Relaxed structures: Pnma TiSi(110) on Fm-3m Au(110)

3 cells of TiSi(110) on 9 of Au(110), with [1-1-1] along [1-1-4]; the film is strained by +0.9% and −4.3% in the plane and +0.9% along its normal. The learned potential PET-MAD placed the film on the substrate, for up to three pairs of terminations. DFT then relaxed up to 6 Å on each side of the interface, with the rest of the substrate held and the rest of the film rigid, and the same atoms of each slab alone.

The interface (72 Au, 48 Si and 48 Ti atoms), relaxed in r2SCAN+rVV10:
168
Lattice="2.9074 8.2232 0 -11.6294 4.1116 0 0 0 38.4" pbc="T T F"
Au -4.355 2.052 7.285
Au -1.447 2.052 7.285
Au -10.17 6.164 7.285
Au -7.262 6.164 7.285
Au -4.355 6.164 7.285
Au -1.447 6.164 7.285
Au 1.46 6.164 7.285
Au -7.262 10.275 7.285
Au -4.355 10.275 7.285
Au -8.717 4.108 8.543
Au -5.81 4.108 8.543
Au -2.903 4.108 8.543
Au 0.005 4.108 8.543
Au -8.717 8.22 8.543
Au -5.81 8.22 8.543
Au -2.903 8.22 8.543
Au 0.005 8.22 8.543
Au -8.717 12.331 8.543
Au -4.357 2.054 10.127
Au -1.45 2.054 10.127
Au -10.172 6.166 10.127
Au -7.264 6.166 10.127
Au -4.357 6.166 10.127
Au -1.45 6.166 10.127
Au 1.458 6.166 10.127
Au -7.264 10.278 10.127
Au -4.357 10.278 10.127
Au 0.002 0.001 11.541
Au -8.72 4.112 11.541
Au -5.813 4.112 11.541
Au -2.906 4.112 11.541
Au 0.001 4.112 11.541
Au -8.72 8.224 11.541
Au -5.813 8.224 11.541
Au -2.906 8.224 11.541
Au 0.001 8.224 11.541
Au -4.365 2.012 12.993
Au -1.455 2.024 12.963
Au -10.16 6.195 13.006
Au -4.385 6.195 13.036
Au -7.294 6.271 12.994
Au -4.376 10.239 12.998
Au 1.502 6.145 13.088
Au -1.49 6.152 13.066
Au -7.302 10.231 13.069
Au -8.724 4.107 14.319
Au -5.818 4.146 14.312
Au -0.013 4.158 14.363
Au 0.005 8.075 14.435
Au -2.899 4.078 14.458
Au -3.007 8.133 14.48
Au -8.626 12.257 14.513
Au -5.907 8.321 14.575
Au -8.791 8.601 14.954
Au -4.438 1.777 15.811
Au -1.483 1.911 15.752
Au -7.273 6.33 15.791
Au -10.293 6.311 15.87
Au -4.466 10.248 15.883
Au -4.145 6.07 16.024
Au 1.484 6.714 16.429
Au -1.457 6.885 16.551
Au -7.033 9.805 16.94
Au -5.677 3.931 17.01
Au -8.742 4.363 17.009
Au -0.057 4.358 17.092
Au -2.906 3.561 17.365
Au -0.181 0.817 17.908
Au -5.737 7.317 17.882
Au -3.314 8.678 17.91
Au -8.806 7.376 18.015
Au -0.157 8.997 18.07
Si -8.797 10.62 18.471
Si -2.033 5.537 18.55
Si -7.111 4.193 18.836
Ti 0.273 6.439 19.041
Ti -4.551 5.139 19.144
Ti -9.592 3.584 19.303
Ti -5.104 2.272 19.569
Ti -0.285 3.492 19.607
Ti -7.037 8.971 19.65
Si -9.703 8.849 19.842
Si -4.818 10.264 19.831
Si -2.858 3.466 19.896
Si -1.621 8.036 20.01
Si -6.504 6.575 20.145
Si 0.363 1.192 20.246
Ti -4.183 7.983 20.608
Ti -2.208 1.158 20.679
Ti -9.025 6.585 20.74
Ti -2.205 5.772 21.093
Ti -8.991 11.197 21.118
Ti -7.092 4.369 21.279
Si 0.09 7.107 21.494
Si -9.615 4.358 21.638
Si -4.768 5.75 21.569
Si -1.492 3.467 21.847
Si -8.3 8.916 21.833
Si -3.433 10.281 21.807
Ti -4.169 3.401 22.206
Ti 0.683 4.774 22.209
Ti -6.105 10.234 22.235
Ti -6.604 7.284 22.709
Ti -1.739 8.651 22.667
Ti 0.18 1.812 22.757
Si -2.496 1.758 23.149
Si -4.419 8.586 23.126
Si -9.283 7.236 23.169
Si -1.149 6.321 23.392
Si -7.966 11.791 23.434
Si -5.992 4.963 23.454
Ti -3.681 6.306 23.831
Ti 1.132 7.679 23.814
Ti -8.537 4.936 23.859
Ti -6.563 2.665 24.327
Ti -1.717 4.036 24.327
Ti -8.501 9.518 24.327
Si -4.257 4.027 24.743
Si 0.589 5.398 24.743
Si -6.195 10.88 24.743
Si -0.997 1.764 25.022
Si -7.781 7.247 25.022
Si -2.935 8.617 25.022
Ti -3.674 1.715 25.438
Ti -10.458 7.197 25.438
Ti -5.612 8.568 25.438
Ti -10.954 4.228 25.9
Ti -6.108 5.598 25.9
Ti -1.263 6.969 25.9
Si -8.792 5.548 26.315
Si -3.946 6.919 26.315
Si 0.899 8.289 26.315
Si -5.546 3.28 26.593
Si -0.701 4.65 26.593
Si -7.485 10.132 26.593
Ti -8.078 3.273 27.044
Ti -3.232 4.643 27.044
Ti 1.614 6.014 27.044
Ti -1.261 2.377 27.524
Ti -8.045 7.859 27.524
Ti -3.199 9.23 27.524
Si -3.83 2.354 27.895
Si 1.016 3.724 27.895
Si -5.768 9.206 27.895
Si -7.322 5.568 28.176
Si -2.477 6.939 28.176
Si 2.369 8.309 28.176
Ti -9.999 5.531 28.575
Ti -5.153 6.901 28.575
Ti -0.308 8.272 28.575
Ti -5.62 3.977 29.031
Ti -0.774 5.348 29.031
Ti -7.558 10.83 29.031
Si -8.267 3.935 29.656
Si -3.422 5.306 29.656
Si 1.424 6.676 29.656
Ti -2.694 2.954 30.037
Si -0.159 3.127 29.987
Ti -9.478 8.436 30.037
Si -6.942 8.609 29.987
Ti -4.632 9.807 30.037
Si -2.097 9.98 29.987
Ti -0.779 0.791 30.552
Ti -7.563 6.274 30.552
Ti -2.717 7.644 30.552
Si -10.113 6.053 31.139
Si -5.268 7.423 31.139
Si -0.422 8.794 31.139

The strained slab of Pnma TiSi(110) alone (48 Si and 48 Ti atoms), relaxed in r2SCAN+rVV10:
96
Lattice="2.9074 8.2232 0 -11.6294 4.1116 0 0 0 25.6" pbc="T T F"
Si -6.926 3.885 6.522
Si -2.08 5.255 6.522
Si -8.865 10.739 6.522
Ti -9.492 3.676 7.101
Ti -4.647 5.046 7.101
Ti 0.198 6.417 7.101
Ti -5.142 2.19 7.615
Ti -0.296 3.56 7.615
Ti -7.08 9.043 7.615
Si -2.9 3.368 7.67
Si -9.683 8.851 7.671
Si -4.838 10.222 7.67
Si 0.299 1.176 8.011
Si -6.484 6.659 8.011
Si -1.639 8.029 8.012
Ti -2.269 1.147 8.621
Ti -9.053 6.629 8.621
Ti -4.207 8 8.621
Ti -7.131 4.382 9.075
Ti -2.286 5.753 9.075
Ti -9.07 11.235 9.076
Si -9.672 4.383 9.481
Si -4.826 5.754 9.481
Si 0.019 7.124 9.481
Si -1.572 3.461 9.763
Si -8.356 8.943 9.763
Si -3.511 10.314 9.763
Ti -4.222 3.416 10.129
Ti 0.624 4.787 10.129
Ti -6.16 10.269 10.129
Ti 0.133 1.828 10.63
Ti -6.651 7.311 10.63
Ti -1.806 8.681 10.63
Si -2.55 1.774 11.082
Si -9.334 7.256 11.082
Si -4.489 8.627 11.082
Si -6.059 4.973 11.341
Si -1.214 6.343 11.341
Si -7.998 11.825 11.341
Ti -8.593 4.963 11.745
Ti -3.747 6.333 11.745
Ti 1.099 7.704 11.745
Ti -6.622 2.695 12.247
Ti -1.777 4.066 12.247
Ti -8.561 9.548 12.247
Si -4.316 4.058 12.662
Si 0.529 5.428 12.662
Si -6.254 10.91 12.662
Si -1.056 1.795 12.941
Si -7.84 7.277 12.941
Si -2.995 8.647 12.941
Ti -3.733 1.745 13.357
Ti -10.517 7.227 13.357
Ti -5.672 8.598 13.357
Ti -11.014 4.257 13.82
Ti -6.168 5.628 13.82
Ti -1.322 6.999 13.82
Si -8.851 5.578 14.234
Si -4.006 6.949 14.234
Si 0.84 8.319 14.234
Si -5.606 3.309 14.513
Si -0.76 4.68 14.513
Si -7.544 10.162 14.513
Ti -8.137 3.303 14.963
Ti -3.292 4.673 14.963
Ti 1.554 6.044 14.963
Ti -1.321 2.407 15.444
Ti -8.105 7.889 15.444
Ti -3.259 9.26 15.444
Si -3.889 2.384 15.814
Si 0.956 3.754 15.814
Si -5.828 9.236 15.814
Si -7.382 5.598 16.096
Si -2.537 6.968 16.096
Si 2.309 8.339 16.096
Ti -10.059 5.561 16.494
Ti -5.213 6.931 16.494
Ti -0.367 8.302 16.494
Ti -5.679 4.007 16.951
Ti -0.834 5.378 16.951
Ti -7.618 10.86 16.951
Si -8.327 3.965 17.576
Si -3.481 5.336 17.576
Si 1.364 6.706 17.576
Si -0.218 3.157 17.906
Si -7.002 8.639 17.906
Si -2.156 10.01 17.906
Ti -2.753 2.984 17.957
Ti -9.537 8.466 17.957
Ti -4.692 9.837 17.957
Ti -0.839 0.822 18.472
Ti -7.622 6.304 18.472
Ti -2.777 7.674 18.472
Si -10.173 6.082 19.058
Si -5.327 7.453 19.058
Si -0.482 8.823 19.058

The interface (72 Au, 48 Si and 48 Ti atoms), relaxed in r2SCAN+rVV10:
168
Lattice="2.9074 8.2232 0 -11.6294 4.1116 0 0 0 38.4" pbc="T T F"
Au -4.355 2.052 7.488
Au -1.447 2.052 7.488
Au -10.17 6.164 7.488
Au -7.262 6.164 7.488
Au -4.355 6.164 7.488
Au -1.447 6.164 7.488
Au 1.46 6.164 7.488
Au -7.262 10.275 7.488
Au -4.355 10.275 7.488
Au -8.717 4.108 8.747
Au -5.81 4.108 8.747
Au -2.903 4.108 8.747
Au 0.005 4.108 8.747
Au -8.717 8.22 8.747
Au -5.81 8.22 8.747
Au -2.903 8.22 8.747
Au 0.005 8.22 8.747
Au -8.717 12.331 8.747
Au -4.357 2.054 10.331
Au -1.45 2.054 10.331
Au -10.172 6.166 10.331
Au -7.264 6.166 10.331
Au -4.357 6.166 10.331
Au -1.45 6.166 10.331
Au 1.458 6.166 10.331
Au -7.264 10.278 10.331
Au -4.357 10.278 10.331
Au 0.002 0.001 11.745
Au -8.72 4.112 11.745
Au -5.813 4.112 11.745
Au -2.906 4.112 11.745
Au 0.001 4.112 11.745
Au -8.72 8.224 11.745
Au -5.813 8.224 11.745
Au -2.906 8.224 11.745
Au 0.001 8.224 11.745
Au -4.358 2.077 13.115
Au -1.447 2.054 13.071
Au -7.357 6.138 13.248
Au 1.606 6.148 13.248
Au -4.37 6.198 13.221
Au -1.395 6.164 13.175
Au -4.36 10.246 13.224
Au -7.232 10.251 13.229
Au -10.229 6.224 13.293
Au 0.119 8.121 14.546
Au -5.798 4.123 14.616
Au -5.857 8.088 14.631
Au -8.726 4.046 14.722
Au -2.882 4.401 14.717
Au -2.77 8.132 14.658
Au 0.138 4.48 14.839
Au -8.666 12.259 14.781
Au -8.782 8.088 14.909
Au -1.262 2.333 15.693
Au -4.14 2.127 15.822
Au -7.204 9.969 16.097
Au -4.278 9.959 16.056
Au -7.183 5.975 16.249
Au -10.158 6.008 16.324
Au -1.365 6.38 16.438
Au -4.376 6.506 16.413
Au 0.493 8.595 17.187
Au 1.167 5.461 17.304
Au -5.829 3.729 17.424
Au -3 4.31 17.535
Au -8.611 3.688 17.63
Au -8.56 11.693 17.64
Au -8.389 7.861 17.947
Au -2.259 9.012 17.962
Au -0.552 3.002 18.145
Au -5.471 8.457 18.131
Ti -10.15 5.451 19.031
Ti -5.098 5.814 19.061
Ti -0.383 7.094 19.1
Si -1.183 0.582 19.346
Si -7.674 5.893 19.293
Si -2.999 7.227 19.377
Si -6.458 10.44 19.446
Si -4.455 3.362 19.487
Si 0.304 4.755 19.573
Ti -9.065 10.312 20.024
Ti -7.012 3.5 20.051
Ti -2.226 4.838 20.12
Ti -7.012 8.114 20.542
Ti -2.187 9.409 20.689
Ti -0.29 2.545 20.831
Si -9.559 7.928 20.815
Si -4.722 9.383 20.831
Si -2.79 2.461 20.859
Si -11.156 4.339 21.181
Si -6.334 5.793 21.264
Si -1.508 7.108 21.303
Ti -8.969 5.678 21.687
Ti -4.143 7.065 21.693
Ti 0.701 8.389 21.67
Ti -4.632 4.121 22.091
Ti 0.23 5.46 22.124
Ti -6.551 10.953 22.11
Si -7.287 4.037 22.549
Si -9.221 10.877 22.54
Si -2.461 5.406 22.587
Si -5.932 8.653 22.813
Si -3.997 1.811 22.858
Si 0.878 3.184 22.895
Ti -8.479 8.609 23.217
Ti -3.649 9.982 23.25
Ti -1.703 3.128 23.253
Ti 0.269 0.868 23.714
Ti -6.524 6.366 23.747
Ti -1.691 7.735 23.755
Si -2.276 0.845 24.148
Si -9.047 6.328 24.16
Si -4.229 7.707 24.156
Si -5.8 4.065 24.428
Si -0.955 5.438 24.44
Si -7.739 10.911 24.424
Ti -8.475 3.998 24.855
Ti -3.63 5.368 24.855
Ti 1.216 6.739 24.855
Ti -4.12 2.419 25.342
Ti 0.726 3.79 25.342
Ti -6.058 9.272 25.342
Si -1.951 3.741 25.757
Si -8.735 9.224 25.757
Si -3.89 10.594 25.757
Si -10.333 5.574 26.018
Si -5.487 6.945 26.018
Si -0.642 8.315 26.018
Ti -1.234 1.444 26.41
Ti -8.018 6.926 26.41
Ti -3.173 8.297 26.41
Ti -6.055 4.684 26.953
Ti -1.209 6.054 26.953
Ti -7.993 11.537 26.953
Si -8.622 4.645 27.339
Si -3.776 6.016 27.339
Si 1.07 7.386 27.339
Si -5.307 2.424 27.586
Si -0.462 3.794 27.586
Si -7.245 9.277 27.586
Ti -3.159 3.732 28.049
Ti 1.686 5.103 28.049
Ti -5.098 10.585 28.049
Ti -10.42 6.263 28.476
Ti -5.575 7.633 28.476
Ti -0.729 9.004 28.476
Si -1.436 2.083 28.86
Si -8.22 7.566 28.86
Si -3.374 8.936 28.86
Si -9.855 4.025 29.444
Si -5.009 5.395 29.444
Si -0.164 6.766 29.444
Ti -7.546 5.275 29.528
Ti -2.7 6.646 29.528
Ti 2.145 8.016 29.528
Ti -5.58 2.997 30.017
Ti -0.734 4.368 30.017
Ti -7.518 9.85 30.017
Si -8.122 3.018 30.664
Si -3.276 4.389 30.664
Si 1.57 5.759 30.664
Ti -2.748 1.979 30.933
Si -0.128 1.985 30.856
Ti -9.532 7.461 30.933
Si -6.912 7.467 30.856
Ti -4.686 8.831 30.933
Si -2.067 8.838 30.856

The strained slab of Pnma TiSi(110) alone (48 Si and 48 Ti atoms), relaxed in r2SCAN+rVV10:
96
Lattice="2.9074 8.2232 0 -11.6294 4.1116 0 0 0 25.6" pbc="T T F"
Ti -9.83 4.494 6.937
Ti -4.985 5.864 6.936
Ti -0.139 7.235 6.936
Si -0.828 0.405 7.014
Si -7.612 5.887 7.014
Si -2.766 7.258 7.014
Si -4.488 3.458 7.209
Si 0.358 4.828 7.209
Si -6.426 10.31 7.209
Ti -7.01 3.495 7.841
Ti -2.165 4.866 7.841
Ti -8.948 10.348 7.841
Ti -0.208 2.574 8.34
Ti -6.992 8.056 8.34
Ti -2.146 9.426 8.34
Si -2.747 2.475 8.441
Si -9.531 7.957 8.441
Si -4.685 9.328 8.441
Si -11.156 4.392 9.013
Si -6.311 5.763 9.013
Si -1.465 7.133 9.013
Ti -8.958 5.69 9.367
Ti -4.112 7.061 9.367
Ti 0.733 8.431 9.367
Ti -4.585 4.127 9.84
Ti 0.261 5.497 9.84
Ti -6.523 10.979 9.84
Si -7.27 4.053 10.298
Si -2.424 5.424 10.298
Si -9.208 10.906 10.298
Si -3.963 1.825 10.538
Si 0.882 3.196 10.538
Si -5.901 8.678 10.538
Ti -1.679 3.145 10.93
Ti -8.463 8.627 10.93
Ti -3.617 9.997 10.93
Ti 0.27 0.909 11.463
Ti -6.514 6.391 11.463
Ti -1.669 7.761 11.463
Si -2.262 0.875 11.85
Si -9.046 6.357 11.85
Si -4.2 7.728 11.85
Si -5.777 4.09 12.145
Si -0.932 5.461 12.145
Si -7.715 10.943 12.144
Ti -8.459 4.026 12.56
Ti -3.613 5.397 12.56
Ti 1.232 6.767 12.56
Ti -4.104 2.448 13.047
Ti 0.742 3.819 13.047
Ti -6.042 9.301 13.047
Si -6.78 2.4 13.463
Si -1.935 3.77 13.463
Si -8.719 9.252 13.463
Si -10.316 5.603 13.724
Si -5.471 6.973 13.724
Si -0.625 8.344 13.724
Ti -1.218 1.473 14.116
Ti -8.002 6.955 14.116
Ti -3.156 8.326 14.116
Ti -6.039 4.713 14.658
Ti -1.193 6.083 14.658
Ti -7.977 11.565 14.658
Si -8.605 4.674 15.044
Si -3.76 6.044 15.044
Si 1.086 7.415 15.044
Si -5.291 2.452 15.292
Si -0.445 3.823 15.292
Si -7.229 9.305 15.292
Ti -3.143 3.761 15.754
Ti 1.702 5.131 15.754
Ti -5.081 10.613 15.754
Ti -10.404 6.291 16.181
Ti -5.558 7.662 16.181
Ti -0.713 9.032 16.181
Si -1.42 2.112 16.566
Si -8.204 7.594 16.566
Si -3.358 8.965 16.566
Si -9.839 4.053 17.149
Si -4.993 5.424 17.149
Si -0.147 6.795 17.149
Ti -7.53 5.304 17.233
Ti -2.684 6.674 17.233
Ti 2.162 8.045 17.233
Ti -5.563 3.026 17.722
Ti -0.718 4.396 17.722
Ti -7.502 9.879 17.722
Si -8.105 3.047 18.369
Si -3.26 4.417 18.369
Si 1.586 5.788 18.369
Ti -2.732 2.007 18.638
Si -0.112 2.014 18.562
Ti -9.516 7.489 18.638
Si -6.896 7.496 18.562
Ti -4.67 8.86 18.638
Si -2.05 8.867 18.562
